Relaxed structures: amorphous SiO2/HfO2 with an oxide layer of 75% Tb and 25% Po

Each slab has the added oxide between SiO2 below and HfO2 above. Learned potentials melted, quenched and relaxed it. DFT then relaxed only its middle, for up to 12 steps.

A slab (Hf24O109Po2Si24Tb6), relaxed in r2SCAN:
165
Lattice="10.5 0 0 0 10.5 0 0 0 30" pbc="T T F"
O 6.931 1.698 5.484
O 6.355 4.455 5.713
O 7.755 9.486 5.708
O 8.863 3.273 5.833
O 6.727 7.056 5.983
Si 7.271 3.165 6.128
O 9.401 7.14 6.071
Si 6.895 0.259 6.285
O 0.881 2.665 6.321
O 5.298 10.439 6.288
O 4.234 6.1 6.398
Si 8.002 7.991 6.37
Si 5.842 5.8 6.529
O 1.516 6.285 6.537
O 3.029 1.208 6.906
O 3.01 3.944 6.928
Si 10.006 3.238 6.97
Si 2.876 5.554 7.122
Si 10.464 6.344 7.077
Si 2.219 2.569 7.24
O 10.113 4.796 7.416
Si 4.367 0.51 7.491
O 7.133 3.147 7.741
O 7.339 0.576 7.844
O 8.03 8.326 7.954
O 6.109 5.636 8.116
O 9.803 2.257 8.289
O 5.075 1.674 8.394
O 10.271 7.116 8.501
O 4.183 9.731 8.453
Si 6.678 1.872 8.611
O 2.779 5.827 8.721
O 1.797 2.549 8.82
Si 8.895 7.682 9.159
O 5.831 8.046 9.448
Si 6.223 6.473 9.488
Si 0.362 2.502 9.589
Si 4.516 8.928 9.768
O 7.848 6.473 9.871
O 7.175 2.086 10.104
Si 3.398 6.212 10.168
O 3.385 7.876 10.332
O 9.16 8.696 10.338
O 0.335 3.94 10.395
O 5 5.816 10.377
O 0.213 1.316 10.667
O 4.704 10.108 10.846
O 2.412 5.628 11.267
Si 7.383 1.79 11.682
Si 1.354 4.401 11.668
O 0.656 7.795 11.798
O 7.061 0.17 11.906
Si 9.723 8.487 11.873
O 2.304 3.215 12.118
O 2.013 0.144 12.156
Si 0.455 0.696 12.169
Si 5.595 10.071 12.184
O 8.73 2.332 12.305
Tb 8.812 5.385 12.402
O 9.865 10.014 12.424
O 6.153 2.547 12.466
O 5.478 8.516 12.592
O 0.316 4.953 12.76
O 8.717 7.57 12.75
Tb 2.345 8.58 12.76
O 4.838 0.515 13.306
O 0.506 1.535 13.58
Tb 2.801 1.776 13.582
Si 5.769 1.844 13.895
O 6.12 6.389 14.004
O 8.046 4.362 14.097
Si 5.347 7.779 14.065
O 3.766 7.662 14.363
Tb 9.016 2.293 14.606
O 4.676 2.73 14.646
O 6.994 1.233 14.694
O 1.456 9.143 14.657
O 6.101 8.869 15.069
Po 8.292 8.88 15.332
Hf 6.692 5.042 15.404
O 9.409 0.062 15.495
O 2.977 0.706 15.673
Hf 1.04 0.243 16.02
O 0.104 6.508 16.03
O 0.303 2.394 16.075
Tb 2.141 7.484 16.086
O 4.706 5.022 16.242
O 7.973 6.313 16.256
O 7.26 3.418 16.433
Tb 4.855 10.321 16.727
Si 9.424 6.025 16.97
Po 4.173 3.352 17.172
O 1.03 9.092 17.151
O 7.633 9.145 17.161
O 3.948 8.279 17.346
O 9.494 4.545 17.658
O 1.397 1.158 18.019
O 6.332 1.272 18.022
Hf 0.475 2.945 17.971
O 2.405 3.96 18.054
Hf 7.458 2.955 18.331
O 1.917 6.708 18.302
O 9.22 1.948 18.425
O 9.321 6.947 18.388
O 3.946 0.486 18.522
O 5.913 6.771 18.478
O 5.543 3.831 18.599
Si 4.675 7.845 18.728
Hf 0.769 8.302 18.96
Hf 7.662 8.435 19.059
O 5.604 9.155 19.067
O 9.58 9.402 19.245
Hf 2.37 0.783 19.824
O 0.469 4.365 19.809
O 7.638 4.51 19.756
Hf 5.694 0.627 19.858
Hf 2.2 5.482 19.875
O 2.036 9.395 19.878
Hf 9.149 0.698 20.031
Hf 5.713 5.407 20.002
Hf 9.339 5.565 20.008
O 4.045 7.202 20.111
O 3.922 4.67 20.3
O 7.463 9.975 20.277
O 0.501 1.616 20.438
O 7.414 1.917 20.373
O 0.493 6.914 20.495
O 7.644 6.993 20.482
O 4.075 1.721 20.556
O 2.268 0.613 22.099
O 5.771 0.613 22.098
O 9.266 0.607 22.096
O 2.263 5.862 22.097
O 5.769 5.864 22.094
O 9.272 5.857 22.095
O 2.269 3.138 22.287
O 5.768 3.139 22.285
O 9.268 3.133 22.291
O 2.269 8.388 22.288
O 5.768 8.39 22.286
O 9.27 8.384 22.288
Hf 0.519 2.019 22.58
Hf 4.018 2.022 22.58
Hf 7.517 2.02 22.581
Hf 0.518 7.268 22.581
Hf 4.017 7.274 22.577
Hf 7.517 7.271 22.576
Hf 2.268 4.606 23.679
Hf 5.769 4.607 23.676
Hf 9.268 4.605 23.679
Hf 2.269 9.855 23.68
Hf 5.769 9.856 23.679
Hf 9.268 9.853 23.679
O 4.017 5.898 24.047
O 7.518 5.898 24.047
O 0.516 0.645 24.051
O 4.019 0.647 24.05
O 7.519 0.647 24.055
O 0.52 3.454 24.106
O 4.019 3.457 24.105
O 7.515 3.457 24.106
O 0.516 5.895 24.056
O 0.519 8.704 24.107
O 4.019 8.706 24.107
O 7.517 8.705 24.102

A slab (Hf24O109Po2Si24Tb6), relaxed in r2SCAN:
165
Lattice="10.5 0 0 0 10.5 0 0 0 29" pbc="T T F"
O 0.493 5.216 5.002
O 2.573 7.153 5.19
O 10.473 7.84 5.445
O 10.097 2.412 5.606
Si 1.056 6.641 5.628
O 5.292 7.533 5.71
O 3.752 9.564 5.742
O 7.954 8.522 5.855
Si 0.107 3.94 5.994
Si 3.743 7.962 6.042
O 7.368 5.939 6.07
O 5.491 1.182 6.208
Si 6.806 7.455 6.325
O 10.063 10.273 6.332
Si 9.496 8.738 6.397
O 2.925 1.389 6.481
Si 4.159 0.345 6.634
O 8.011 1.134 6.742
Si 9.605 1.288 6.714
O 1.523 3.655 6.698
O 6.892 3.44 6.862
O 9.396 4.462 6.932
Si 6.64 1.864 7.139
Si 7.82 4.749 7.095
O 1.114 6.364 7.22
Si 2.595 2.684 7.372
O 3.295 7.754 7.606
O 3.906 3.559 7.691
O 6.683 7.696 7.937
O 9.544 8.254 7.958
O 10.08 1.79 8.208
O 5.128 5.672 8.159
O 4.412 10.347 8.17
Si 2.109 6.927 8.351
O 7.615 5.301 8.614
O 6.284 1.548 8.705
O 2.072 2.208 8.808
Si 4.027 4.717 8.812
Si 6.416 6.373 8.822
O 2.704 5.615 9.082
O 1.328 7.945 9.31
Si 5.259 0.502 9.377
Si 0.524 2.31 9.406
Si 10.196 7.857 9.411
O 0.212 3.812 9.932
O 9.939 6.344 9.974
O 4.381 4.012 10.222
O 6.039 9.845 10.172
O 6.121 6.621 10.364
O 9.696 8.99 10.423
O 4.295 1.197 10.463
O 0.556 1.307 10.641
Si 10.418 5.096 10.938
Po 3.293 2.663 11.321
O 1.338 5.475 11.71
Si 6.237 9.545 11.741
Si 5.944 6.71 11.971
Si 9.377 9.158 12.011
O 9.351 4.762 12.098
O 5.285 8.239 12.13
O 7.78 9.44 12.058
Si 0.76 1.045 12.26
O 2.294 0.499 12.419
O 4.893 5.654 12.569
O 10.127 10.459 12.615
O 5.473 0.153 12.663
O 7.331 6.687 12.677
O 9.869 7.875 12.803
O 4.509 3.05 12.863
O 0.594 2.424 13.039
Si 1.724 5.934 13.248
O 2.421 7.388 13.337
Tb 3.42 9.331 13.286
O 7.454 1.648 13.632
Si 4.438 4.519 13.632
Tb 9.026 3.052 13.724
Hf 8.994 6.303 13.711
O 2.816 4.798 13.856
Si 6.359 0.6 14.053
O 0.484 5.649 14.268
O 7.952 4.774 14.638
O 6.72 9.624 14.636
O 5.197 4.438 15.024
O 5.233 1.025 15.132
O 8.367 7.159 15.371
O 5.319 7.279 15.45
O 3.378 9.469 15.459
O 9.907 2.92 15.726
O 9.296 0.024 15.884
Tb 1.442 3.741 15.907
Hf 6.768 5.891 15.963
Po 3.18 7.271 16.192
Hf 5.477 9.551 16.222
O 2.828 2.221 16.49
Tb 5.023 2.679 16.659
Tb 8.88 8.693 16.836
Hf 9.123 1.582 16.974
O 2.95 5.316 16.97
O 7.093 1.745 17.239
Tb 2.563 0.102 17.442
O 6.434 4.462 17.394
O 1.565 8.215 17.366
O 6.934 9.494 17.458
O 4.419 8.156 17.573
O 7.287 6.96 17.701
O 4.79 0.485 17.759
O 0.553 0.885 17.845
O 0.868 4.251 18.007
O 4.31 3.804 18.838
O 9.664 7.755 18.781
O 8.594 0.137 18.898
Hf 6.618 0.58 18.877
O 9.15 2.612 18.86
Hf 2.618 4.803 18.91
Hf 1.193 7.879 19.332
Hf 6.237 4.285 19.351
O 3.083 6.649 19.388
Hf 7.879 7.167 19.502
O 2.934 9.279 19.473
Hf 10.063 4.177 19.595
O 8.302 5.238 19.582
Hf 10.261 0.89 19.669
Hf 4.455 8.121 19.651
O 6.388 2.385 19.995
O 6.16 9.271 20.016
O 0.847 5.868 20.064
O 5.965 6.227 20.071
O 0.832 2.618 20.193
O 0.572 9.591 20.156
O 4.704 0.761 21.763
O 9.955 0.758 21.759
O 4.705 4.265 21.765
O 9.956 4.259 21.755
O 4.704 7.761 21.766
O 9.953 7.758 21.756
O 7.234 0.757 21.949
O 1.984 0.757 21.963
O 1.986 4.256 21.959
O 7.235 4.257 21.951
O 1.985 7.759 21.961
O 7.231 7.755 21.957
Hf 0.872 2.507 22.244
Hf 6.119 2.507 22.241
Hf 0.872 6.007 22.241
Hf 6.117 6.005 22.248
Hf 0.871 9.507 22.244
Hf 6.119 9.507 22.243
Hf 8.705 0.755 23.341
Hf 8.707 4.255 23.34
Hf 8.708 7.754 23.342
Hf 3.459 0.757 23.351
Hf 3.457 4.257 23.352
Hf 3.457 7.757 23.353
O 4.755 2.51 23.717
O 10.003 2.51 23.715
O 4.754 6.008 23.727
O 10.003 6.005 23.712
O 4.756 9.51 23.721
O 10.004 9.503 23.715
O 2.312 2.507 23.776
O 7.561 2.505 23.764
O 2.311 6.008 23.772
O 7.562 6.003 23.77
O 2.313 9.508 23.775
O 7.563 9.508 23.765

A slab (Hf24O109Po2Si24Tb6), relaxed in r2SCAN:
165
Lattice="10.5 0 0 0 10.5 0 0 0 29" pbc="T T F"
O 1.396 0.926 5.089
O 4.021 1.155 5.131
O 2.792 8.955 5.136
O 6.609 2.054 5.285
O 0.823 3.657 5.395
Si 2.76 0.124 5.55
O 9.337 1.757 5.537
O 4.261 6.503 5.587
O 4.731 3.863 5.66
Si 0.438 2.083 5.78
Si 5.057 2.26 5.817
O 1.676 6.366 5.984
Si 2.963 7.455 5.967
O 9.622 5.495 6.196
Si 7.914 2.068 6.29
Si 0.707 5.04 6.333
Si 5.08 5.308 6.385
O 6.716 5.609 6.397
O 8.079 3.522 6.994
Si 8.201 5.135 6.966
O 2.84 0.066 7.169
O 0.707 1.94 7.362
O 5.08 1.998 7.43
O 3.342 8.028 7.444
O 7.493 1.018 7.481
O 5.368 9.921 7.744
O 1.086 4.467 7.846
O 4.499 5.243 7.914
Si 3.788 9.513 7.937
Si 6.01 0.874 8.159
O 8.447 5.785 8.423
Si 0.792 3.009 8.565
O 2.3 2.784 9.132
O 5.358 7.337 9.122
Si 4.394 6.049 9.291
O 10.111 2.558 9.623
O 3.871 9.449 9.585
O 5.927 1.278 9.704
O 0.348 6.016 9.81
O 2.894 6.422 9.759
Si 9.251 6.356 9.756
O 9.106 8.014 9.78
O 6.753 9.355 9.865
Si 5.269 8.688 9.998
O 4.989 5.177 10.5
Si 8.217 9.162 10.528
O 9.015 0.093 10.627
Si 2.775 2.855 10.659
Si 1.705 5.865 10.72
Si 9.242 1.741 10.804
O 7.748 2.457 10.829
O 4.333 2.644 10.98
Si 5.969 2.134 11.136
O 2.071 1.51 11.244
O 2.078 4.304 11.157
O 8.767 5.766 11.187
O 5.076 8.211 11.548
O 7.809 8.365 11.934
O 1.518 6.844 12.027
O 6.144 3.621 12.148
Si 5.283 5.005 12.066
O 9.836 2.268 12.239
O 6.146 0.977 12.309
Tb 8.337 3.988 12.461
O 6.359 6.174 12.505
Si 6.362 7.8 12.505
Si 2.313 0.758 12.638
O 1.075 10.158 12.768
O 3.581 10.29 12.871
Tb 9.803 6.989 13.04
O 4.07 5.131 13.102
Tb 2.77 8.258 13.305
O 10.085 4.596 13.693
O 2.205 1.905 13.751
O 6.018 8.587 13.841
O 9.527 9.076 13.875
Po 5.587 0.468 14.206
Hf 0.565 2.914 14.245
Si 0.236 10.066 14.203
O 8.179 6.662 14.46
O 5.306 2.481 14.706
O 7.846 3.576 14.701
O 10.295 1.015 14.797
O 7.483 0.475 14.94
O 0.299 6.732 14.997
O 3.051 7.035 15.035
Hf 3.659 5.219 15.073
O 1.417 9.277 15.064
O 2.04 4.068 15.219
Tb 7.762 8.648 15.337
Si 6.39 3.458 15.393
O 5.604 4.865 15.642
Tb 9.215 5.301 15.78
O 10.386 3.268 16.21
O 5.911 9.161 16.4
Tb 8.724 1.668 16.504
Hf 0.995 7.799 16.463
O 9.607 8.733 16.688
O 6.756 3.022 16.926
Hf 1.653 3.949 17.302
O 3.581 4.745 17.252
O 0.446 5.817 17.37
O 2.69 7.612 17.598
O 7.133 5.711 17.727
O 10.319 0.671 17.859
O 7.422 0.435 17.982
Hf 5.494 4.455 17.977
O 2.348 2.317 18.168
Hf 5.827 9.552 18.241
O 3.881 10.199 18.302
Hf 9.417 9.466 18.582
O 7.653 8.483 18.85
O 8.782 2.671 18.874
O 0.284 8.04 18.915
O 5.327 2.717 19.05
O 0.593 3.914 19.101
O 5.138 7.829 19.193
Hf 3.645 1.318 19.374
Hf 0.172 1.889 19.432
Hf 0.23 6.006 19.378
Hf 7.168 1.752 19.503
Hf 7.073 6.656 19.464
Po 3.082 7.963 19.496
O 5.585 5.333 19.846
O 2.154 6.043 19.947
O 5.595 0.371 20.029
O 8.854 5.79 20.003
O 9.05 0.405 20.075
O 1.857 0.611 20.06
O 0.21 1.694 21.64
O 3.72 1.694 21.642
O 7.209 1.694 21.643
O 0.214 6.945 21.64
O 3.718 6.942 21.641
O 7.212 6.944 21.641
O 0.214 4.414 21.829
O 3.716 4.412 21.831
O 7.218 4.414 21.833
O 0.21 9.665 21.843
O 3.713 9.664 21.84
O 7.208 9.663 21.841
Hf 1.962 0.276 22.124
Hf 5.461 0.28 22.129
Hf 8.958 0.277 22.126
Hf 1.966 5.528 22.118
Hf 5.466 5.53 22.118
Hf 8.965 5.528 22.119
Hf 0.212 2.941 23.223
Hf 3.714 2.942 23.224
Hf 7.214 2.942 23.227
Hf 0.21 8.187 23.229
Hf 3.712 8.188 23.229
Hf 7.208 8.188 23.23
O 1.962 1.642 23.596
O 5.462 1.645 23.605
O 8.959 1.642 23.599
O 1.963 4.084 23.642
O 5.465 4.088 23.644
O 8.966 4.086 23.648
O 1.962 6.888 23.596
O 5.463 6.891 23.599
O 8.962 6.89 23.598
O 1.962 9.331 23.652
O 5.459 9.335 23.658
O 8.958 9.332 23.654

A slab (Hf24O109Po2Si24Tb6), relaxed in r2SCAN:
165
Lattice="10.5 0 0 0 10.5 0 0 0 29" pbc="T T F"
O 1.267 0.123 5.154
O 6.557 0.323 5.349
O 2.345 2.781 5.326
O 0.49 7.967 5.259
O 9.202 10.196 5.395
O 3.813 0.568 5.466
O 9.549 5.747 5.647
Si 0.176 9.542 5.727
Si 2.338 1.19 5.784
O 1.743 5.409 5.812
O 5.148 8.707 5.755
O 7.135 4.186 5.973
O 4.388 4.452 6.04
Si 0.481 6.482 6.045
Si 5.132 10.328 6.012
O 7.004 6.656 6.068
Si 2.765 4.144 6.182
Si 8.097 5.47 6.348
Si 7.849 10.387 6.28
Si 6.256 7.944 6.687
Si 5.749 4.013 6.863
O 7.51 8.94 6.951
O 0.181 9.492 7.341
O 1.971 1.234 7.368
O 5.652 2.505 7.417
O 7.8 0.941 7.541
O 5.297 0.058 7.637
O 0.517 6.892 7.619
O 2.685 3.723 7.752
O 8.501 5.274 7.923
O 5.387 7.601 8.017
Si 6.307 1.23 8.189
O 5.978 4.854 8.254
Si 0.326 8.301 8.409
Si 2.272 2.344 8.497
Si 7.43 4.87 9.088
O 0.889 2.754 9.239
O 1.648 8.24 9.307
O 9.636 8.73 9.436
Si 5.234 7.656 9.649
O 3.154 1.741 9.726
O 7.597 3.367 9.733
O 6.134 1.299 9.784
O 0.988 0.214 10.134
O 4.777 6.187 10.197
O 4.051 8.667 10.2
O 7.733 5.815 10.37
O 6.527 8.206 10.516
Si 10.237 9.761 10.556
Si 6.541 2.576 10.698
O 9.048 0.357 10.83
Si 2.121 1.11 10.835
O 10.4 5.983 10.781
O 2.663 4.852 10.937
O 5.283 3.595 11.02
Tb 0.554 3.849 10.963
Si 4.278 4.938 11.128
Tb 1.705 7.169 11.051
Si 8.933 5.83 11.549
Si 3.885 9.338 11.678
O 3.04 0.181 11.789
O 0.245 8.85 11.786
O 7.24 1.853 12.027
O 1.527 2.125 11.979
Si 6.534 8.625 12.096
Si 8.334 0.612 12.246
O 9.078 4.324 12.171
O 5.311 9.682 12.308
O 3.1 8.22 12.569
O 7.753 9.581 12.626
O 4.453 5.394 12.67
O 8.764 6.963 12.651
O 6.188 7.388 13.059
O 9.411 0.793 13.42
Si 5.266 6.277 13.774
Tb 9.714 8.583 13.821
Tb 1.049 1.245 13.999
O 1.246 9.663 14.29
O 0.959 6.988 14.41
Po 7.626 3.618 14.482
O 6.163 5.129 14.517
Hf 2.537 8.153 14.573
O 4.185 6.884 14.78
O 10.412 3.296 14.852
O 6.004 2.515 15.107
Po 4.115 3.412 15.169
O 3.149 1.606 15.33
Tb 0.129 5.495 15.785
O 8.917 8.015 15.783
O 2.236 4.588 15.993
O 8.354 4.721 15.984
O 8.627 1.802 16.157
Si 10.098 2.481 16.226
O 0.726 1.331 16.329
O 3.057 8.97 16.339
O 4.337 3.446 17.155
Hf 2.601 0.999 17.267
O 10.159 3.526 17.5
Hf 8.36 8.152 17.602
O 9.568 6.275 17.672
O 6.79 9.785 17.748
O 1.656 6.48 17.785
O 9.31 9.995 17.771
Hf 7.945 1.014 17.948
O 6.985 6.5 17.897
O 7.179 2.965 17.99
Hf 2.673 4.601 17.95
Hf 8.143 4.754 18.141
Hf 2.593 8.236 18.119
O 1.552 9.965 18.092
O 2.088 2.688 18.239
O 4.218 0.699 18.484
O 4.237 5.193 19
O 4.366 8.153 18.955
Tb 5.394 2.962 19.203
O 9.405 1.416 19.301
Hf 5.557 9.879 19.339
Hf 0.149 6.42 19.421
Hf 5.678 6.525 19.426
O 9.527 8.135 19.395
Hf 0.036 10.035 19.421
Hf 0.324 2.902 19.458
O 9.471 4.666 19.676
O 6.659 1.071 19.779
O 1.523 4.705 19.78
O 6.735 4.771 19.843
O 1.503 8.139 19.893
O 1.302 1.154 20.011
O 6.722 8.241 19.953
O 0.28 2.942 21.539
O 5.526 2.948 21.544
O 0.271 6.446 21.542
O 5.523 6.442 21.529
O 0.273 9.936 21.544
O 5.526 9.937 21.537
O 2.804 2.94 21.738
O 8.052 2.944 21.732
O 2.797 6.441 21.731
O 8.05 6.444 21.741
O 2.801 9.94 21.732
O 8.052 9.945 21.745
Hf 1.688 1.19 22.023
Hf 6.939 1.194 22.028
Hf 1.687 4.691 22.022
Hf 6.936 4.694 22.023
Hf 1.683 8.191 22.026
Hf 6.938 8.193 22.023
Hf 4.272 2.941 23.127
Hf 9.523 2.944 23.121
Hf 4.274 6.441 23.114
Hf 9.521 6.443 23.13
Hf 4.272 9.938 23.12
Hf 9.524 9.942 23.131
O 0.317 1.193 23.494
O 5.565 1.19 23.495
O 0.316 4.694 23.494
O 3.125 4.692 23.548
O 5.566 4.698 23.495
O 0.315 8.193 23.504
O 3.125 8.191 23.547
O 5.565 8.188 23.49
O 3.126 1.189 23.551
O 8.377 1.2 23.556
O 8.374 4.691 23.551
O 8.374 8.194 23.556

A slab (Hf24O109Po2Si24Tb6), relaxed in r2SCAN:
165
Lattice="10.5 0 0 0 10.5 0 0 0 30" pbc="T T F"
O 7.506 3.908 5.48
O 5.923 6.235 5.669
O 10.264 2.8 5.757
Si 6.281 4.722 6.241
Si 8.931 3.667 6.266
O 4.933 3.802 6.313
O 3.517 6.931 6.298
O 5.306 8.948 6.311
O 1.143 0.468 6.387
O 2.437 2.69 6.394
Si 5.055 7.336 6.535
O 4.754 1.205 6.605
O 9.44 5.187 6.576
Si 0.943 2.064 6.672
O 1.452 8.335 6.793
Si 3.985 2.627 6.942
O 1.377 5.684 7.118
Si 2.263 7.018 7.301
Si 4.836 10.209 7.27
Si 1.723 9.815 7.372
O 8.547 2.899 7.649
O 6.855 5.044 7.73
O 3.308 9.922 7.697
Si 10.419 5.594 7.797
O 5.298 7.05 8.122
O 0.447 2.175 8.242
O 3.798 2.827 8.546
O 10.167 6.987 8.573
O 5.816 10.239 8.576
Si 6.586 6.3 8.714
Si 9.658 3 8.827
O 7.691 7.498 8.779
O 1.031 9.946 8.794
O 2.628 7.058 8.882
O 10.247 4.505 8.979
Si 9.08 7.485 9.643
Si 5.749 0.551 9.995
O 6.801 1.77 10.075
Si 3.568 2.56 10.104
O 9.626 8.912 10.121
O 6.039 5.708 10.155
O 9.208 2.568 10.276
Si 3.103 7.574 10.315
Si 0.66 9.431 10.292
O 4.27 1.111 10.356
O 1.968 2.59 10.382
O 4.464 8.446 10.448
O 4.365 3.775 10.83
O 1.788 8.368 10.853
O 8.905 6.588 10.996
Si 7.93 2.147 11.177
Si 4.874 5.237 11.202
O 6.248 10.082 11.187
O 3.552 6.292 11.26
O 0.542 10.466 11.53
Si 5.529 8.737 11.679
Si 1.562 2.922 11.933
O 6.735 7.654 11.945
O 8.519 0.822 11.965
O 1.24 4.462 12.182
O 7.484 3.203 12.268
Si 8.232 7.137 12.382
Si 10.04 0.73 12.54
O 0.229 2.191 12.674
O 2.858 2.314 12.652
O 5.282 5.326 12.78
O 9.034 8.431 12.955
O 4.772 8.836 13.069
O 8.273 6.09 13.627
Tb 3.898 6.965 13.721
Tb 6.767 4.206 13.99
O 9.714 0.175 14.086
Tb 0.54 4.725 14.166
Po 7.932 9.608 14.294
Tb 3.36 1.964 14.601
O 2.237 5.936 14.596
O 5.492 2.572 14.844
O 2.666 8.535 14.984
O 8.973 4.224 15.172
O 1.455 3.115 15.298
O 4.324 0.098 15.812
O 1.886 0.551 15.806
O 6.675 5.772 15.85
O 8.296 8.299 15.834
Po 9.024 2.2 15.925
Hf 8.713 6.241 15.944
O 4.258 6.588 15.943
O 7.398 0.482 15.954
O 0.166 6.446 15.984
Si 2.902 9.782 16.007
Hf 2.128 6.921 16.337
Hf 5.634 1.63 16.672
O 7.386 2.944 16.828
Si 5.566 6.419 16.848
O 3.701 2.647 16.901
Hf 1.606 2.211 17.111
O 2.516 8.878 17.367
O 10.137 2.663 17.482
O 5.928 7.733 17.683
O 2.58 5.769 17.949
O 8.629 5.664 17.954
O 5.462 5.313 18.112
Tb 7.474 9.445 18.067
O 5.678 0.239 18.19
O 9.172 0.218 18.228
O 1.991 0.728 18.491
O 5.635 2.793 18.54
Hf 7.309 4.073 18.62
O 1.95 3.383 18.737
Hf 3.873 3.915 18.68
O 0.655 7.718 19.355
Hf 2.053 9.316 19.378
O 7.872 2.646 19.73
O 7.763 7.905 19.694
Hf 9.186 1.171 19.942
Hf 2.003 6.23 19.867
Hf 9.118 6.514 19.884
Tb 5.505 6.986 19.886
O 3.337 7.821 19.885
Hf 5.421 1.133 19.966
Hf 1.903 1.825 20.189
O 3.874 2.553 20.211
O 0.115 2.478 20.343
O 3.833 5.221 20.331
O 7.393 5.303 20.293
O 7.246 0.088 20.39
O 0.269 5.334 20.424
O 3.76 10.429 20.393
O 0.583 10.366 20.453
O 2.081 1.107 22.075
O 5.581 1.111 22.075
O 9.082 1.106 22.076
O 2.079 6.354 22.059
O 5.577 6.358 22.059
O 9.083 6.355 22.062
O 2.08 3.825 22.26
O 5.582 3.83 22.262
O 9.085 3.825 22.258
O 2.08 9.08 22.267
O 5.582 9.083 22.27
O 9.08 9.079 22.266
Hf 0.333 4.942 22.541
Hf 3.83 4.941 22.541
Hf 7.334 4.941 22.539
Hf 0.331 10.194 22.558
Hf 3.831 10.194 22.557
Hf 7.332 10.195 22.56
Hf 2.08 7.601 23.648
Hf 5.58 7.601 23.648
Hf 9.08 7.603 23.65
Hf 2.081 2.357 23.658
Hf 5.582 2.359 23.657
Hf 9.083 2.359 23.657
O 0.334 1.06 24.034
O 3.832 1.059 24.033
O 7.332 1.062 24.034
O 0.334 6.305 24.018
O 3.829 6.304 24.016
O 7.329 6.307 24.012
O 0.331 3.504 24.076
O 3.83 3.502 24.074
O 7.334 3.504 24.072
O 0.329 8.747 24.08
O 3.829 8.745 24.078
O 7.331 8.747 24.081
